Relaxed structures: I41md NbAs(001) on Pm-3m TmTl(100)

5 cells of NbAs(001) on 4 of TmTl(100), with [120] along [010]; the film is strained by −4.0% and −4.0% in the plane and +4.5% along its normal. The learned potential PET-MAD placed the film on the substrate, for up to three pairs of terminations. DFT then relaxed up to 6 Å on each side of the interface, with the rest of the substrate held and the rest of the film rigid, and the same atoms of each slab alone.

The interface (20 As, 20 Nb, 16 Tl and 16 Tm atoms), relaxed in r2SCAN+rVV10:
72
Lattice="7.4147 0 0 0 7.4147 0 0 0 40.32" pbc="T T F"
Tl 1.855 1.851 7.217
Tl 5.562 1.851 7.217
Tl 1.855 5.558 7.217
Tl 5.562 5.558 7.217
Tm 0.001 0 8.976
Tm 3.708 0 8.976
Tm 0.001 3.707 8.976
Tm 3.708 3.707 8.976
Tl 1.86 1.858 10.845
Tl 5.568 1.858 10.845
Tl 1.86 5.565 10.845
Tl 5.568 5.565 10.845
Tm 0 0 12.806
Tm 3.707 0 12.806
Tm 0 3.707 12.806
Tm 3.707 3.707 12.806
Tl 1.854 1.854 14.659
Tl 5.561 1.854 14.659
Tl 1.854 5.561 14.659
Tl 5.561 5.561 14.659
Tm 3.735 3.663 16.645
Tm 7.389 0.04 16.695
Tm 0.038 3.737 16.686
Tm 3.682 7.37 16.689
Tl 5.548 1.883 18.337
Tl 1.872 5.529 18.343
Tl 1.888 1.831 18.638
Tl 5.579 5.546 18.953
Tm 4.242 0.746 20.836
Tm 7.021 2.859 20.832
Tm 2.953 4.083 20.825
Tm 0.894 6.944 20.845
Nb 1.927 1.804 22.842
Nb 6.351 0.327 23.007
Nb 4.918 3.274 23
Nb 0.445 4.8 22.988
Nb 3.411 6.216 22.985
As 4.108 1.055 23.926
As 7.159 2.546 23.928
As 2.649 3.987 23.918
As 1.21 7.031 23.918
As 5.634 5.506 23.953
Nb 0.445 1.059 25.937
Nb 3.412 2.542 25.937
Nb 6.382 4.022 25.948
Nb 1.929 5.508 25.921
Nb 4.889 6.993 25.947
As 2.667 0.317 27.012
As 5.636 1.8 27.013
As 1.19 3.284 27.012
As 4.15 4.768 27.015
As 7.122 6.248 27.014
Nb 4.153 1.059 29.007
Nb 7.119 2.542 29.007
Nb 2.67 4.025 29.007
Nb 5.636 5.508 29.007
Nb 1.187 6.991 29.007
As 6.377 0.317 30.064
As 1.928 1.8 30.064
As 4.894 3.282 30.064
As 0.445 4.765 30.064
As 3.411 6.248 30.064
Nb 2.667 0.315 32.061
Nb 5.633 1.798 32.061
Nb 1.184 3.281 32.061
Nb 4.15 4.764 32.061
Nb 7.116 6.247 32.061
As 0.44 1.056 33.107
As 3.406 2.538 33.107
As 6.372 4.021 33.107
As 1.923 5.504 33.107
As 4.889 6.987 33.107

The strained slab of I41md NbAs(001) alone (20 As and 20 Nb atoms), relaxed in r2SCAN+rVV10:
40
Lattice="7.4147 0 0 0 7.4147 0 0 0 23.04" pbc="T T F"
Nb 6.384 0.316 6.396
Nb 1.935 1.799 6.396
Nb 4.901 3.282 6.396
Nb 0.452 4.765 6.396
Nb 3.418 6.247 6.396
As 4.159 1.057 7.38
As 7.125 2.54 7.38
As 2.676 4.023 7.38
As 5.642 5.506 7.38
As 1.194 6.989 7.38
Nb 0.452 1.058 9.369
Nb 3.418 2.54 9.369
Nb 6.384 4.023 9.369
Nb 1.935 5.506 9.369
Nb 4.901 6.989 9.369
As 2.676 0.316 10.446
As 5.642 1.799 10.446
As 1.193 3.282 10.446
As 4.159 4.765 10.446
As 7.125 6.248 10.446
Nb 4.159 1.058 12.438
Nb 7.125 2.541 12.438
Nb 2.676 4.024 12.438
Nb 5.642 5.507 12.438
Nb 1.194 6.99 12.438
As 6.383 0.315 13.495
As 1.935 1.798 13.495
As 4.901 3.281 13.495
As 0.452 4.764 13.495
As 3.417 6.247 13.495
Nb 2.674 0.314 15.492
Nb 5.639 1.796 15.492
Nb 1.191 3.279 15.492
Nb 4.157 4.762 15.492
Nb 7.122 6.245 15.492
As 0.447 1.054 16.539
As 3.412 2.537 16.539
As 6.378 4.02 16.539
As 1.929 5.503 16.539
As 4.895 6.986 16.539

The interface (20 As, 20 Nb, 16 Tl and 16 Tm atoms), relaxed in r2SCAN+rVV10:
72
Lattice="7.4147 0 0 0 7.4147 0 0 0 40.32" pbc="T T F"
Tm 3.702 3.7 7.26
Tm 7.409 3.7 7.26
Tm 3.702 7.407 7.26
Tm 7.409 7.407 7.26
Tl 1.853 1.853 9.045
Tl 5.56 1.853 9.045
Tl 1.853 5.56 9.045
Tl 5.56 5.56 9.045
Tm 3.705 3.706 11.085
Tm 7.412 3.706 11.085
Tm 3.705 7.413 11.085
Tm 7.412 7.413 11.085
Tl 1.854 1.854 13.009
Tl 5.561 1.854 13.009
Tl 1.854 5.561 13.009
Tl 5.561 5.561 13.009
Tm 0 0 14.863
Tm 3.707 0 14.863
Tm 0 3.707 14.863
Tm 3.707 3.707 14.863
Tl 1.913 1.881 16.79
Tl 5.531 1.889 16.788
Tl 1.88 5.531 16.771
Tl 5.512 5.535 16.775
Tm 0.007 3.72 18.555
Tm 3.703 7.396 18.599
Tm 7.406 0.007 18.78
Tl 5.301 1.07 20.826
Tl 1.053 2.125 20.813
Tm 3.685 3.695 20.756
Tl 6.304 5.288 20.802
Tl 2.076 6.334 20.824
Nb 2.967 1.398 22.939
Nb 4.402 6.004 22.939
Nb 7.393 7.41 22.911
Nb 5.984 2.981 22.954
Nb 1.385 4.424 22.953
As 3.684 3.701 23.886
As 5.203 0.757 24.022
As 0.754 2.191 24.015
As 6.615 5.214 24.014
As 2.166 6.646 24.022
Nb 1.455 0.732 26.007
Nb 4.423 2.235 25.961
Nb 7.392 3.703 25.989
Nb 2.947 5.169 25.961
Nb 5.915 6.673 26.007
As 6.643 1.491 27.064
As 2.203 2.961 27.052
As 5.167 4.444 27.052
As 0.727 5.914 27.064
As 3.685 7.41 27.054
Nb 5.168 0.737 29.053
Nb 0.719 2.22 29.053
Nb 3.685 3.703 29.053
Nb 6.651 5.185 29.053
Nb 2.202 6.668 29.053
As 2.943 1.477 30.111
As 5.909 2.96 30.111
As 1.46 4.443 30.111
As 4.426 5.926 30.111
As 7.392 7.409 30.111
Nb 6.648 1.475 32.108
Nb 2.199 2.958 32.108
Nb 5.165 4.441 32.108
Nb 0.716 5.924 32.108
Nb 3.682 7.407 32.108
As 1.455 0.733 33.154
As 4.421 2.216 33.154
As 7.387 3.699 33.154
As 2.938 5.182 33.154
As 5.904 6.665 33.154
